Relaxed crystal structures

BaCuTe2 (P4/nmm), relaxed in r2SCAN:
{"group": "P4/nmm", "origin": 2, "cell": {"a": 4.913, "c": 10.296}, "sites": [["Ba", "2c", 0.25, 0.25, 0.2973], ["Cu", "2c", 0.25, 0.25, 0.8877], ["Te", "2a", 0.75, 0.25, 0], ["Te", "2c", 0.25, 0.25, 0.64]]}

BaCuTe2 (P21/c), relaxed in r2SCAN:
{"group": "P2_1/c", "cell": {"a": 10.835, "b": 4.715, "c": 9.467, "beta": 89.84}, "sites": [["Ba", "4e", 0.2385, 0.2881, 0.1258], ["Cu", "4e", 0.4999, 0.3004, 0.3976], ["Te", "4e", 0.6244, 0.2805, 0.1355], ["Te", "4e", -0.0005, 0.3104, 0.3793]]}

BaCuSiTe3 (Pc), relaxed in r2SCAN:
{"group": "Pc", "cell": {"a": 7.598, "b": 8.991, "c": 13.266, "beta": 121.58}, "sites": [["Ba", "2a", 0, 0.1262, 0], ["Ba", "2a", 0.3415, 0.3542, 0.4851], ["Cu", "2a", 0.6255, 0.5042, 0.8837], ["Cu", "2a", 0.807, 0.1694, 0.6967], ["Si", "2a", 0.0857, 0.3562, 0.6942], ["Si", "2a", 0.3351, 0.1714, 0.7987], ["Te", "2a", 0.0994, 0.0318, 0.2929], ["Te", "2a", 0.292, 0.426, 0.1899], ["Te", "2a", 0.4919, 0.0497, 0.6906], ["Te", "2a", 0.5835, 0.2888, -0.0039], ["Te", "2a", 0.8185, 0.2542, 0.4926], ["Te", "2a", 0.8918, 0.4332, 0.7952]]}

BaCu3Se3 (Pm-3n), relaxed in r2SCAN:
{"group": "Pm-3n", "cell": {"a": 6.774}, "sites": [["Ba", "2a", 0, 0, 0], ["Cu", "6c", 0.25, 0, 0.5], ["Se", "6d", 0.25, 0.5, 0]]}

BaCu3Se3 (Immm), relaxed in r2SCAN:
{"group": "Immm", "cell": {"a": 4.016, "b": 11.625, "c": 13.52}, "sites": [["Ba", "4g", 0, 0.1891, 0], ["Cu", "4i", 0, 0, 0.2431], ["Cu", "8l", 0, 0.3314, 0.2493], ["Se", "4j", 0.5, 0, 0.135], ["Se", "8l", 0, 0.1621, 0.3557]]}
